Relaxed crystal structures

TiNbGe4 (F222), relaxed in r2SCAN:
{"group": "F222", "cell": {"a": 5.025, "b": 8.684, "c": 8.812}, "sites": [["Ti", "4a", 0, 0, 0], ["Nb", "4c", 0.25, 0.25, 0.25], ["Ge", "8f", 0, 0.3403, 0], ["Ge", "8i", 0.25, 0.5851, 0.25]]}

Ti2GaGe3 (C2), relaxed in r2SCAN:
{"group": "C2", "cell": {"a": 5.033, "b": 8.61, "c": 5.056, "beta": 119.39}, "sites": [["Ti", "2a", 0, 0, 0], ["Ti", "2b", 0, 0.7483, 0.5], ["Ga", "2a", 0, 0.3326, 0], ["Ge", "2a", 0, 0.6738, 0], ["Ge", "2b", 0, 0.0784, 0.5], ["Ge", "2b", 0, 0.4162, 0.5]]}

HfTiGe4 (F222), relaxed in r2SCAN:
{"group": "F222", "cell": {"a": 5.133, "b": 8.786, "c": 8.925}, "sites": [["Ti", "4a", 0, 0, 0], ["Hf", "4c", 0.25, 0.25, 0.25], ["Ge", "8f", 0, 0.3372, 0], ["Ge", "8i", 0.25, 0.5848, 0.25]]}

TiGeAs (P4/nmm), relaxed in PBEsol:
{"group": "P4/nmm", "origin": 2, "cell": {"a": 3.519, "c": 7.831}, "sites": [["Ti", "2c", 0.25, 0.25, 0.2663], ["Ge", "2a", 0.75, 0.25, 0], ["As", "2c", 0.25, 0.25, 0.6141]]}

Ti5VGe12 (F222), relaxed in r2SCAN:
{"group": "F222", "cell": {"a": 14.999, "b": 8.576, "c": 8.716}, "sites": [["V", "4a", 0, 0, 0], ["Ti", "8e", 0.3339, 0, 0], ["Ti", "4d", 0.25, 0.25, 0.75], ["Ti", "8j", 0.0834, 0.25, 0.25], ["Ge", "8f", 0, 0.3287, 0], ["Ge", "16k", 0.3336, 0.3335, -0.0002], ["Ge", "8i", 0.25, 0.082, 0.25], ["Ge", "16k", 0.0824, 0.5829, 0.2534]]}

TiZnGe (Cmcm), relaxed in r2SCAN:
{"group": "Cmcm", "cell": {"a": 3.674, "b": 14.008, "c": 3.669}, "sites": [["Ti", "4c", 0, 0.0836, 0.25], ["Ge", "4c", 0, 0.4232, 0.25], ["Zn", "4c", 0, 0.7514, 0.25]]}

ScTiBe2Ge2 (P-3m1), relaxed in r2SCAN:
{"group": "P-3m1", "cell": {"a": 3.748, "c": 7.092}, "sites": [["Ti", "1a", 0, 0, 0], ["Sc", "1b", 0, 0, 0.5], ["Be", "2d", "1/3", "2/3", 0.2251], ["Ge", "2d", "1/3", "2/3", 0.7581]]}
